Relaxed structures from a DFT study of the etch step *Al + *NH2 + HF(g) + H2O(g) → *Al-F + H2O(g) + NH3(g) (HF turning NH2 into NH3, with H2O as the proton's relay) on AlN(0001), with NH2 on three in four of the top Al atoms and NH3 on the rest

They can include metastable forms, forms that only their symmetry keeps from distorting, and reference structures, such as a clean host or a free molecule. Many lattices were held, and may come from another functional. Learned potentials proposed many of the starting structures, and made any amorphous part.

A slab (48 Al, 1 F, 39 H, 60 N and 1 O atoms), relaxed in r2SCAN+rVV10 with the first 57 atoms held:
149
Lattice="10.7517 0 0 -5.3759 9.3113 0 0 0 27.5" pbc="T T F"
H 1.787 0.009 6
H -0.886 1.552 6
H 1.786 3.095 6
H 7.163 3.113 6
H 4.49 4.656 6
H 1.787 6.216 6
H 7.163 6.199 6
H -0.885 7.759 6
H 1.787 9.303 6
N 7.169 0.002 7.022
N 4.48 1.552 7.023
N 9.854 1.552 7.022
N 1.793 3.106 7.022
N 7.169 3.103 7.022
N -0.896 4.656 7.023
N 4.478 4.656 7.022
N -3.583 6.209 7.023
N 1.793 6.206 7.022
N -0.897 7.76 7.023
N 4.48 7.759 7.023
N -3.583 9.31 7.023
Al 3.621 0.063 7.587
Al 0.896 1.552 7.617
Al 6.199 1.552 7.587
Al 3.62 3.041 7.587
Al -1.755 3.167 7.587
Al 0.823 4.656 7.587
Al 6.272 4.656 7.617
Al -1.755 6.144 7.587
Al 3.62 6.271 7.587
Al 0.896 7.76 7.617
Al 6.199 7.759 7.587
Al 3.621 9.248 7.587
N 3.584 0 9.482
N 8.96 0 9.482
N 0.896 1.552 9.482
N 6.272 1.552 9.482
N -1.792 3.104 9.482
N 3.584 3.104 9.482
N 0.896 4.656 9.482
N 6.272 4.656 9.482
N -1.792 6.207 9.482
N 3.584 6.207 9.482
N -4.48 7.759 9.482
N 0.896 7.759 9.482
Al 1.792 0 10.07
Al 7.168 0 10.07
Al -0.896 1.552 10.07
Al 4.48 1.552 10.07
Al 1.792 3.104 10.07
Al 7.168 3.104 10.07
Al -0.896 4.656 10.07
Al 4.48 4.656 10.07
Al -3.584 6.207 10.07
Al 1.792 6.207 10.07
Al -0.896 7.759 10.07
Al 4.48 7.759 10.07
N 1.789 0.004 11.945
N -0.891 1.552 11.948
N 1.789 3.102 11.949
N 4.485 4.656 11.948
N 7.164 6.204 11.946
N -0.89 7.76 11.948
N 4.481 1.553 11.957
N 7.168 3.106 11.951
N -0.896 4.655 11.957
N 1.791 6.211 11.951
N 4.479 7.758 11.957
N 1.79 9.306 11.952
Al 8.959 0.005 12.563
Al 0.897 1.551 12.579
Al 6.279 1.551 12.562
Al 3.581 3.112 12.559
Al 8.959 3.097 12.565
Al 0.901 4.657 12.564
Al 6.272 4.655 12.579
Al -1.797 6.213 12.556
Al 3.582 6.201 12.568
Al -4.474 7.761 12.557
Al 0.897 7.757 12.584
Al -1.797 9.307 12.557
N 8.96 0.007 14.441
N 6.277 1.55 14.446
N 3.58 3.109 14.438
N 8.961 3.098 14.448
N 0.897 4.658 14.447
N -1.8 6.215 14.433
N -4.475 7.761 14.434
N -1.8 9.309 14.434
N 0.899 1.55 14.453
N 6.274 4.652 14.455
N 3.586 6.197 14.45
N 0.895 7.754 14.466
Al 4.479 1.55 14.956
Al -0.899 4.661 14.971
Al 4.481 7.761 14.966
Al 7.162 -0.001 15.075
Al -0.889 1.558 15.085
Al 1.789 3.1 15.065
Al 7.173 3.105 15.08
Al 4.487 4.641 15.084
Al 1.794 6.207 15.093
Al 7.16 6.207 15.058
Al -0.897 7.763 15.066
Al -3.592 9.309 15.077
N 4.391 1.524 16.885
N 9.831 1.509 16.933
N 1.864 3.003 16.927
N 7.255 3.159 16.94
N 4.52 4.519 16.916
N -0.973 4.739 16.908
N 1.943 6.241 16.93
N 7.037 6.215 16.918
N -0.893 7.681 16.909
N 4.53 7.699 16.901
N -3.694 9.262 16.91
N 1.863 9.283 16.95
H 8.152 0.393 17.171
H 4.391 0.565 17.232
H 3.506 2.005 17.153
H -1.85 4.266 17.204
H -0.989 5.747 17.173
H 3.677 7.239 17.241
H 5.382 7.157 17.163
H 1.975 8.287 17.173
H 5.167 2.006 17.328
H 1.059 2.515 17.305
H 6.368 3.521 17.293
H 7.047 5.274 17.3
H 2.688 5.65 17.288
H 4.59 8.637 17.295
H -0.099 1.1 17.366
H 7.406 2.267 17.398
H 1.896 3.906 17.389
H -0.176 4.29 17.35
H -2.929 6.671 17.371
H -1.667 8.088 17.42
H -3.786 8.401 17.427
H 2.036 0.669 17.524
H 9.424 2.213 17.532
H 3.857 3.986 17.458
H 5.014 5.159 17.521
H -0.063 7.814 17.467
H 1.236 6.33 17.648
H 6.471 0.287 18.243
O 5.949 0.338 19.169
H 0.563 8.194 19.516
F 0.585 7.212 19.593
H 6.52 0.803 19.788

A slab (48 Al, 1 F, 39 H, 60 N and 1 O atoms), relaxed in r2SCAN+rVV10 with the first 57 atoms held:
149
Lattice="10.7517 0 0 -5.3759 9.3113 0 0 0 27.5" pbc="T T F"
H 1.787 0.009 6
H -0.886 1.552 6
H 1.786 3.095 6
H 7.163 3.113 6
H 4.49 4.656 6
H 1.787 6.216 6
H 7.163 6.199 6
H -0.885 7.759 6
H 1.787 9.303 6
N 7.169 0.002 7.022
N 4.48 1.552 7.023
N 9.854 1.552 7.022
N 1.793 3.106 7.022
N 7.169 3.103 7.022
N -0.896 4.656 7.023
N 4.478 4.656 7.022
N -3.583 6.209 7.023
N 1.793 6.206 7.022
N -0.897 7.76 7.023
N 4.48 7.759 7.023
N -3.583 9.31 7.023
Al 3.621 0.063 7.587
Al 0.896 1.552 7.617
Al 6.199 1.552 7.587
Al 3.62 3.041 7.587
Al -1.755 3.167 7.587
Al 0.823 4.656 7.587
Al 6.272 4.656 7.617
Al -1.755 6.144 7.587
Al 3.62 6.271 7.587
Al 0.896 7.76 7.617
Al 6.199 7.759 7.587
Al 3.621 9.248 7.587
N 3.584 0 9.482
N 8.96 0 9.482
N 0.896 1.552 9.482
N 6.272 1.552 9.482
N -1.792 3.104 9.482
N 3.584 3.104 9.482
N 0.896 4.656 9.482
N 6.272 4.656 9.482
N -1.792 6.207 9.482
N 3.584 6.207 9.482
N -4.48 7.759 9.482
N 0.896 7.759 9.482
Al 1.792 0 10.07
Al 7.168 0 10.07
Al -0.896 1.552 10.07
Al 4.48 1.552 10.07
Al 1.792 3.104 10.07
Al 7.168 3.104 10.07
Al -0.896 4.656 10.07
Al 4.48 4.656 10.07
Al -3.584 6.207 10.07
Al 1.792 6.207 10.07
Al -0.896 7.759 10.07
Al 4.48 7.759 10.07
N 1.792 0.004 11.945
N -0.893 1.553 11.949
N 1.79 3.102 11.947
N 4.487 4.654 11.946
N 1.791 6.211 11.948
N 7.165 6.203 11.947
N -0.892 7.761 11.949
N 4.481 1.553 11.957
N 7.168 3.106 11.952
N -0.897 4.658 11.957
N 4.48 7.758 11.953
N 1.788 9.307 11.958
Al 8.962 0.002 12.554
Al 0.898 1.552 12.573
Al 6.274 1.557 12.565
Al 3.581 3.11 12.56
Al 8.959 3.102 12.568
Al 0.901 4.658 12.562
Al 6.273 4.655 12.582
Al -1.797 6.216 12.564
Al 3.583 6.198 12.564
Al -4.473 7.76 12.555
Al 0.892 7.75 12.581
Al -1.795 9.308 12.567
N 3.577 0.004 14.447
N 8.96 0.002 14.437
N 0.895 1.551 14.443
N 3.576 3.107 14.438
N 0.9 4.661 14.441
N -1.799 6.224 14.441
N 3.591 6.193 14.439
N -4.478 7.762 14.429
N 6.277 1.553 14.458
N -1.787 3.107 14.454
N 6.277 4.65 14.457
N 0.893 7.749 14.467
Al 4.475 1.56 14.983
Al -0.892 4.673 14.978
Al 4.483 7.753 14.965
Al 1.789 9.296 15.008
Al -0.89 1.561 15.067
Al 1.782 3.101 15.057
Al 7.181 3.113 15.101
Al 4.488 4.639 15.082
Al 1.802 6.205 15.104
Al 7.157 6.211 15.066
Al -0.896 7.769 15.1
Al -3.598 9.31 15.072
N 7.278 0.11 16.913
N 4.336 1.517 16.914
N 9.788 1.463 16.923
N 1.831 2.997 16.915
N 7.261 3.212 16.946
N 4.52 4.481 16.907
N -0.953 4.81 16.912
N 1.92 6.203 16.919
N 6.998 6.227 16.92
N -0.928 7.748 16.934
N 4.457 7.684 16.898
N -3.753 9.253 16.901
H 8.237 0.486 17.108
H 3.424 1.986 17.128
H -0.983 5.832 17.135
H 4.305 0.543 17.231
H -1.823 4.352 17.234
H 5.289 7.121 17.176
H 3.574 7.217 17.171
H 6.679 0.843 17.285
H -0.114 1.014 17.27
H 1.055 2.479 17.31
H 6.362 3.5 17.332
H 7.022 5.275 17.276
H 2.65 5.629 17.324
H 4.519 8.594 17.347
H 1.843 3.902 17.379
H 3.817 3.978 17.428
H -0.135 4.419 17.372
H -2.98 6.684 17.392
H -1.775 8.113 17.357
H -3.864 8.377 17.389
H 1.993 0.629 17.541
H 5.033 1.992 17.484
H -1.16 2.267 17.503
H 4.99 5.129 17.523
H 7.63 2.498 17.558
H -0.188 7.801 17.643
H 1.704 8.635 17.579
H 1.414 6.667 17.672
F 1.024 7.972 18.907
H 6.12 0.123 19.296
O 5.968 1.121 19.317
H 6.194 1.402 20.206

A slab (48 Al, 1 F, 39 H, 60 N and 1 O atoms), relaxed in r2SCAN+rVV10 with the first 57 atoms held:
149
Lattice="10.7517 0 0 -5.3759 9.3113 0 0 0 27.5" pbc="T T F"
H 1.787 0.009 6
H -0.886 1.552 6
H 1.786 3.095 6
H 7.163 3.113 6
H 4.49 4.656 6
H 1.787 6.216 6
H 7.163 6.199 6
H -0.885 7.759 6
H 1.787 9.303 6
N 7.169 0.002 7.022
N 4.48 1.552 7.023
N 9.854 1.552 7.022
N 1.793 3.106 7.022
N 7.169 3.103 7.022
N -0.896 4.656 7.023
N 4.478 4.656 7.022
N -3.583 6.209 7.023
N 1.793 6.206 7.022
N -0.897 7.76 7.023
N 4.48 7.759 7.023
N -3.583 9.31 7.023
Al 3.621 0.063 7.587
Al 0.896 1.552 7.617
Al 6.199 1.552 7.587
Al 3.62 3.041 7.587
Al -1.755 3.167 7.587
Al 0.823 4.656 7.587
Al 6.272 4.656 7.617
Al -1.755 6.144 7.587
Al 3.62 6.271 7.587
Al 0.896 7.76 7.617
Al 6.199 7.759 7.587
Al 3.621 9.248 7.587
N 3.584 0 9.482
N 8.96 0 9.482
N 0.896 1.552 9.482
N 6.272 1.552 9.482
N -1.792 3.104 9.482
N 3.584 3.104 9.482
N 0.896 4.656 9.482
N 6.272 4.656 9.482
N -1.792 6.207 9.482
N 3.584 6.207 9.482
N -4.48 7.759 9.482
N 0.896 7.759 9.482
Al 1.792 0 10.07
Al 7.168 0 10.07
Al -0.896 1.552 10.07
Al 4.48 1.552 10.07
Al 1.792 3.104 10.07
Al 7.168 3.104 10.07
Al -0.896 4.656 10.07
Al 4.48 4.656 10.07
Al -3.584 6.207 10.07
Al 1.792 6.207 10.07
Al -0.896 7.759 10.07
Al 4.48 7.759 10.07
N 1.784 0.007 11.943
N 4.488 4.654 11.948
N 1.792 6.206 11.948
N 7.166 6.202 11.948
N -0.895 7.761 11.945
N -0.895 1.553 11.954
N 4.481 1.558 11.954
N 1.788 3.101 11.951
N 7.169 3.106 11.955
N -0.896 4.653 11.956
N 4.481 7.758 11.956
N 1.79 9.307 11.953
Al 3.574 0.002 12.549
Al 8.962 0.002 12.561
Al 0.894 1.555 12.583
Al 6.276 1.555 12.559
Al -1.792 3.102 12.579
Al 3.579 3.113 12.564
Al 0.898 4.654 12.571
Al 6.274 4.655 12.585
Al -1.794 6.208 12.559
Al 3.585 6.198 12.562
Al -4.471 7.759 12.557
Al 0.894 7.751 12.565
N 3.564 0.016 14.417
N 3.575 3.112 14.444
N -1.789 6.216 14.434
N 3.593 6.195 14.439
N 0.894 7.748 14.436
N -4.468 7.757 14.434
N 6.275 1.547 14.451
N 0.886 1.556 14.46
N -1.789 3.107 14.468
N 0.896 4.658 14.454
N 6.28 4.651 14.464
N 3.579 9.305 14.45
Al 4.469 1.556 14.969
Al -0.895 4.681 15.017
Al 4.492 7.747 14.967
Al -0.901 7.781 15.046
Al 1.774 9.296 15.008
Al 1.781 0.003 15.071
Al 9.85 1.555 15.094
Al 1.784 3.102 15.084
Al 7.173 3.104 15.097
Al 4.49 4.643 15.086
Al -3.573 6.206 15.071
Al 1.798 6.207 15.074
N -0.897 8.013 16.843
N 9.754 1.419 16.948
N 4.463 1.518 16.899
N 1.846 3.009 16.943
N 7.222 3.14 16.949
N 4.52 4.515 16.916
N 7.092 6.22 16.93
N 1.964 6.307 16.903
N 4.576 7.654 16.903
N 1.924 9.162 16.927
N -3.751 9.283 16.908
N -0.918 4.597 16.952
H 5.446 7.121 17.14
H 2.049 8.131 17.087
H 8.17 0.347 17.204
H 4.534 0.515 17.184
H 3.588 1.959 17.224
H -0.233 3.88 17.194
H -1.849 4.22 17.206
H 2.688 5.668 17.225
H -1.809 8.263 17.212
H -0.129 1.016 17.304
H 5.24 2.049 17.283
H 6.363 3.521 17.343
H 7.056 5.282 17.316
H 3.742 7.174 17.261
H 4.644 8.577 17.33
H 1.179 2.385 17.378
H 3.822 3.991 17.424
H -2.838 6.634 17.364
H -3.779 8.389 17.381
H 2.107 0.62 17.515
H 7.511 2.351 17.509
H 1.817 3.88 17.463
H 4.986 5.152 17.546
H -0.479 7.388 17.534
H 6.552 0.072 17.588
H 9.487 2.183 17.551
H -0.684 5.388 17.611
H 1.212 6.286 17.606
F -0.071 6.29 18.803
H 0.204 7.823 19.308
O 0.383 8.793 19.444
H 0.664 8.868 20.36

A slab (48 Al, 1 F, 39 H, 60 N and 1 O atoms), relaxed in r2SCAN+rVV10 with the first 57 atoms held:
149
Lattice="10.7517 0 0 -5.3759 9.3113 0 0 0 27.5" pbc="T T F"
H 1.787 0.009 6
H -0.886 1.552 6
H 1.786 3.095 6
H 7.163 3.113 6
H 4.49 4.656 6
H 1.787 6.216 6
H 7.163 6.199 6
H -0.885 7.759 6
H 1.787 9.303 6
N 7.169 0.002 7.022
N 4.48 1.552 7.023
N 9.854 1.552 7.022
N 1.793 3.106 7.022
N 7.169 3.103 7.022
N -0.896 4.656 7.023
N 4.478 4.656 7.022
N -3.583 6.209 7.023
N 1.793 6.206 7.022
N -0.897 7.76 7.023
N 4.48 7.759 7.023
N -3.583 9.31 7.023
Al 3.621 0.063 7.587
Al 0.896 1.552 7.617
Al 6.199 1.552 7.587
Al 3.62 3.041 7.587
Al -1.755 3.167 7.587
Al 0.823 4.656 7.587
Al 6.272 4.656 7.617
Al -1.755 6.144 7.587
Al 3.62 6.271 7.587
Al 0.896 7.76 7.617
Al 6.199 7.759 7.587
Al 3.621 9.248 7.587
N 3.584 0 9.482
N 8.96 0 9.482
N 0.896 1.552 9.482
N 6.272 1.552 9.482
N -1.792 3.104 9.482
N 3.584 3.104 9.482
N 0.896 4.656 9.482
N 6.272 4.656 9.482
N -1.792 6.207 9.482
N 3.584 6.207 9.482
N -4.48 7.759 9.482
N 0.896 7.759 9.482
Al 1.792 0 10.07
Al 7.168 0 10.07
Al -0.896 1.552 10.07
Al 4.48 1.552 10.07
Al 1.792 3.104 10.07
Al 7.168 3.104 10.07
Al -0.896 4.656 10.07
Al 4.48 4.656 10.07
Al -3.584 6.207 10.07
Al 1.792 6.207 10.07
Al -0.896 7.759 10.07
Al 4.48 7.759 10.07
N 1.78 0.006 11.934
N -0.891 1.554 11.948
N 4.484 1.553 11.948
N 1.785 6.212 11.942
N -0.892 7.766 11.942
N 4.481 7.758 11.95
N 7.161 0.001 11.96
N 1.804 3.1 11.956
N 7.162 3.105 11.953
N 4.485 4.645 11.958
N -0.895 4.659 11.961
N -3.58 6.202 11.952
Al 8.958 0.004 12.543
Al 3.577 6.199 12.534
Al -4.468 7.761 12.545
Al 3.578 0.007 12.562
Al 0.902 1.555 12.567
Al 6.257 1.557 12.584
Al 3.596 3.083 12.608
Al 8.954 3.102 12.55
Al 0.907 4.652 12.554
Al 6.276 4.655 12.578
Al -1.784 6.231 12.576
Al 0.884 7.757 12.578
N 3.526 0.009 14.395
N 8.963 0 14.428
N 0.89 1.562 14.446
N 8.957 3.099 14.432
N 0.916 4.652 14.436
N 3.576 6.209 14.406
N -4.478 7.755 14.427
N 6.286 1.561 14.478
N 3.613 3.08 14.506
N 6.284 4.658 14.465
N -1.77 6.236 14.456
N 0.909 7.748 14.458
Al 4.487 7.75 14.932
Al 1.788 0.002 15.023
Al -0.892 1.562 15.028
Al -0.887 4.662 14.958
Al 4.485 4.673 15.036
Al 1.8 6.207 15.038
Al 1.781 9.307 15.001
Al 1.808 3.093 15.065
Al 7.175 3.11 15.064
Al -3.564 6.216 15.054
Al 4.528 1.464 15.247
Al -0.862 7.818 15.199
N -0.539 9.246 16.451
H -1.493 9.198 16.826
N 9.857 1.397 16.902
N 1.664 3.162 16.932
N 7.282 3.168 16.932
N -0.874 4.441 16.879
N 4.482 4.87 16.895
N 7.096 6.234 16.929
N 1.831 6.346 16.918
F -0.965 6.963 16.882
N 4.571 7.706 16.883
N -3.65 9.259 16.889
N 2.16 9.293 16.936
H 8.495 0.44 17.066
H 0.005 0.966 17.141
H 0.005 3.943 17.131
H 5.432 7.167 17.121
N 4.426 2.271 17.186
H -1.751 3.97 17.152
H 0.95 6.771 17.201
H 3.74 7.224 17.243
H 4.425 3.335 17.266
H 5.308 5.319 17.277
H 7.238 5.286 17.272
H -0.871 5.382 17.27
H 3.686 5.36 17.281
H -2.848 6.726 17.3
H 2.15 8.329 17.29
H 4.653 8.628 17.305
H 0.003 9.102 17.288
H 1.345 2.342 17.429
H 7.661 2.384 17.446
H 1.791 5.44 17.379
H -3.674 8.377 17.384
H 6.896 0.514 17.511
H 2.138 0.626 17.511
H -0.994 2.201 17.504
H 6.481 3.501 17.452
H 2.417 3.567 17.471
H 3.579 1.913 17.608
H 5.192 1.885 17.722
H -0.613 7.652 18.483
O -0.263 8.185 19.223
H 0.063 7.547 19.864

A slab (48 Al, 1 F, 39 H, 60 N and 1 O atoms), relaxed in r2SCAN+rVV10 with the first 57 atoms held:
149
Lattice="10.7517 0 0 -5.3759 9.3113 0 0 0 27.5" pbc="T T F"
H 1.787 0.009 6
H -0.886 1.552 6
H 1.786 3.095 6
H 7.163 3.113 6
H 4.49 4.656 6
H 1.787 6.216 6
H 7.163 6.199 6
H -0.885 7.759 6
H 1.787 9.303 6
N 7.169 0.002 7.022
N 4.48 1.552 7.023
N 9.854 1.552 7.022
N 1.793 3.106 7.022
N 7.169 3.103 7.022
N -0.896 4.656 7.023
N 4.478 4.656 7.022
N -3.583 6.209 7.023
N 1.793 6.206 7.022
N -0.897 7.76 7.023
N 4.48 7.759 7.023
N -3.583 9.31 7.023
Al 3.621 0.063 7.587
Al 0.896 1.552 7.617
Al 6.199 1.552 7.587
Al 3.62 3.041 7.587
Al -1.755 3.167 7.587
Al 0.823 4.656 7.587
Al 6.272 4.656 7.617
Al -1.755 6.144 7.587
Al 3.62 6.271 7.587
Al 0.896 7.76 7.617
Al 6.199 7.759 7.587
Al 3.621 9.248 7.587
N 3.584 0 9.482
N 8.96 0 9.482
N 0.896 1.552 9.482
N 6.272 1.552 9.482
N -1.792 3.104 9.482
N 3.584 3.104 9.482
N 0.896 4.656 9.482
N 6.272 4.656 9.482
N -1.792 6.207 9.482
N 3.584 6.207 9.482
N -4.48 7.759 9.482
N 0.896 7.759 9.482
Al 1.792 0 10.07
Al 7.168 0 10.07
Al -0.896 1.552 10.07
Al 4.48 1.552 10.07
Al 1.792 3.104 10.07
Al 7.168 3.104 10.07
Al -0.896 4.656 10.07
Al 4.48 4.656 10.07
Al -3.584 6.207 10.07
Al 1.792 6.207 10.07
Al -0.896 7.759 10.07
Al 4.48 7.759 10.07
N 1.791 0.007 11.946
N 1.787 3.103 11.948
N 4.484 4.652 11.949
N 1.793 6.213 11.949
N 7.164 6.202 11.946
N -0.89 7.757 11.947
N -0.892 1.548 11.951
N 4.48 1.554 11.957
N 7.168 3.108 11.951
N -0.895 4.654 11.96
N 4.478 7.76 11.956
N 1.788 9.31 11.952
Al 8.954 0.004 12.568
Al 0.895 1.555 12.582
Al 6.277 1.556 12.566
Al 3.575 3.108 12.563
Al 8.96 3.094 12.566
Al 0.905 4.66 12.565
Al 6.271 4.654 12.582
Al -1.798 6.21 12.553
Al 3.586 6.199 12.563
Al -4.474 7.762 12.551
Al 0.898 7.759 12.578
Al -1.793 9.306 12.551
N 6.273 1.564 14.45
N -1.785 3.091 14.449
N 3.564 3.103 14.442
N 0.905 4.674 14.448
N -1.801 6.209 14.433
N 3.596 6.195 14.442
N -4.471 7.766 14.424
N -1.789 9.299 14.428
N 0.896 1.555 14.459
N 6.271 4.655 14.461
N 0.894 7.759 14.457
N 3.571 9.308 14.453
Al 4.471 1.552 14.963
Al -0.893 4.655 14.958
Al -0.898 7.747 15.046
Al 4.488 7.757 14.969
Al 1.796 0.004 15.055
Al 7.153 0.005 15.08
Al 9.86 1.538 15.095
Al 1.771 3.114 15.092
Al 7.178 3.112 15.088
Al 4.483 4.637 15.079
Al 1.812 6.224 15.078
Al 7.158 6.213 15.064
N 1.864 0.073 16.918
N 6.979 0.06 16.927
N 9.879 1.389 16.937
N 4.409 1.542 16.895
N 1.611 3.142 16.919
N 7.279 3.221 16.931
N 4.501 4.449 16.919
N -0.977 4.734 16.883
N 7.035 6.244 16.922
N 1.914 6.402 16.913
N 4.555 7.731 16.895
N -0.894 7.768 16.942
H -0.064 8.349 17.134
H 1.03 0.571 17.23
H 5.204 0.999 17.248
H 3.516 1.103 17.192
H 4.48 2.522 17.212
H -1.887 4.336 17.17
H -0.943 5.719 17.164
H 5.395 7.175 17.171
H 3.679 7.313 17.237
H -1.677 8.361 17.221
H 4.651 8.7 17.226
H -0.217 4.216 17.328
H 3.603 4.238 17.342
H 7.044 5.285 17.267
H 7.161 0.944 17.384
H 9.05 1.109 17.44
H 1.073 6.64 17.424
H -2.959 6.695 17.424
H -3.599 8.482 17.375
H -0.352 2.074 17.473
H 1.836 2.341 17.493
H 7.925 2.648 17.455
H 6.421 3.359 17.454
H 1.64 3.959 17.512
H 4.988 5.114 17.506
H 2.391 5.704 17.467
H 1.998 8.609 17.464
H -0.798 7.095 18.5
F 0.878 4.778 19.416
O -0.733 6.672 19.422
H 0.257 5.53 19.468
H -0.533 7.384 20.037

A slab (48 Al, 1 F, 39 H, 60 N and 1 O atoms), relaxed in r2SCAN+rVV10 with the first 57 atoms held:
149
Lattice="10.7517 0 0 -5.3759 9.3113 0 0 0 27.5" pbc="T T F"
H 1.787 0.009 6
H -0.886 1.552 6
H 1.786 3.095 6
H 7.163 3.113 6
H 4.49 4.656 6
H 1.787 6.216 6
H 7.163 6.199 6
H -0.885 7.759 6
H 1.787 9.303 6
N 7.169 0.002 7.022
N 4.48 1.552 7.023
N 9.854 1.552 7.022
N 1.793 3.106 7.022
N 7.169 3.103 7.022
N -0.896 4.656 7.023
N 4.478 4.656 7.022
N -3.583 6.209 7.023
N 1.793 6.206 7.022
N -0.897 7.76 7.023
N 4.48 7.759 7.023
N -3.583 9.31 7.023
Al 3.621 0.063 7.587
Al 0.896 1.552 7.617
Al 6.199 1.552 7.587
Al 3.62 3.041 7.587
Al -1.755 3.167 7.587
Al 0.823 4.656 7.587
Al 6.272 4.656 7.617
Al -1.755 6.144 7.587
Al 3.62 6.271 7.587
Al 0.896 7.76 7.617
Al 6.199 7.759 7.587
Al 3.621 9.248 7.587
N 3.584 0 9.482
N 8.96 0 9.482
N 0.896 1.552 9.482
N 6.272 1.552 9.482
N -1.792 3.104 9.482
N 3.584 3.104 9.482
N 0.896 4.656 9.482
N 6.272 4.656 9.482
N -1.792 6.207 9.482
N 3.584 6.207 9.482
N -4.48 7.759 9.482
N 0.896 7.759 9.482
Al 1.792 0 10.07
Al 7.168 0 10.07
Al -0.896 1.552 10.07
Al 4.48 1.552 10.07
Al 1.792 3.104 10.07
Al 7.168 3.104 10.07
Al -0.896 4.656 10.07
Al 4.48 4.656 10.07
Al -3.584 6.207 10.07
Al 1.792 6.207 10.07
Al -0.896 7.759 10.07
Al 4.48 7.759 10.07
N 1.791 0.007 11.946
N 1.787 3.103 11.949
N 7.167 3.109 11.949
N 1.795 6.213 11.949
N 7.162 6.202 11.946
N -0.89 7.758 11.945
N -0.892 1.548 11.95
N 4.48 1.555 11.957
N -0.895 4.654 11.958
N 4.484 4.653 11.95
N 4.479 7.759 11.957
N 1.788 9.31 11.951
Al -1.799 6.212 12.549
Al 8.954 0.003 12.568
Al 0.895 1.554 12.581
Al 6.278 1.557 12.566
Al 3.576 3.109 12.565
Al 8.958 3.093 12.564
Al 0.905 4.661 12.562
Al 6.271 4.654 12.585
Al 3.586 6.2 12.567
Al -4.473 7.762 12.554
Al 0.899 7.759 12.578
Al -1.792 9.306 12.552
N 6.275 1.563 14.446
N 3.566 3.104 14.447
N 8.965 3.09 14.445
N 0.904 4.676 14.444
N -1.802 6.212 14.426
N 3.596 6.197 14.45
N -4.467 7.767 14.428
N -1.787 9.3 14.429
N 0.897 1.556 14.459
N 6.272 4.654 14.463
N 0.895 7.758 14.455
N 3.573 9.308 14.451
Al -0.9 4.655 14.944
Al 4.477 1.551 14.964
Al -0.896 7.747 15.044
Al 4.491 7.76 14.972
Al 1.8 0.006 15.058
Al 7.155 0.004 15.082
Al 9.859 1.539 15.091
Al 1.771 3.113 15.08
Al 7.18 3.109 15.1
Al 4.485 4.638 15.083
Al 1.808 6.227 15.081
Al 7.161 6.211 15.068
N 1.88 0.098 16.921
N 6.986 0.082 16.923
N 9.891 1.389 16.934
N 4.422 1.536 16.895
N 1.587 3.182 16.919
N 7.26 3.187 16.931
N 4.527 4.475 16.926
N -0.922 4.733 16.863
N 7.057 6.247 16.926
N 1.942 6.378 16.917
N -0.872 7.752 16.938
N 4.582 7.772 16.898
H -0.833 5.716 17.14
H -0.031 8.313 17.138
H 1.046 0.595 17.237
H 5.214 0.977 17.239
H 3.521 1.108 17.188
H 4.517 2.508 17.219
H -0.144 4.177 17.238
H -1.81 4.376 17.234
H 5.415 7.212 17.182
H -1.642 8.355 17.231
H 4.687 8.753 17.201
H 7.155 0.991 17.341
H 7.091 5.292 17.282
H 3.711 7.377 17.267
H 9.03 1.167 17.414
H 1.779 4.058 17.386
H 3.673 4.246 17.416
H 2.602 5.779 17.395
H -2.932 6.71 17.409
H -3.57 8.511 17.39
H -0.353 2.092 17.459
H 1.875 2.421 17.521
H 7.965 2.779 17.526
H 6.437 3.411 17.476
H 5.073 5.112 17.493
H 1.161 6.545 17.538
H 2.011 8.657 17.49
H -0.802 7.035 18.489
O -0.706 6.579 19.39
H -1.615 5.323 19.55
F -2.157 4.523 19.569
H -0.826 7.264 20.054
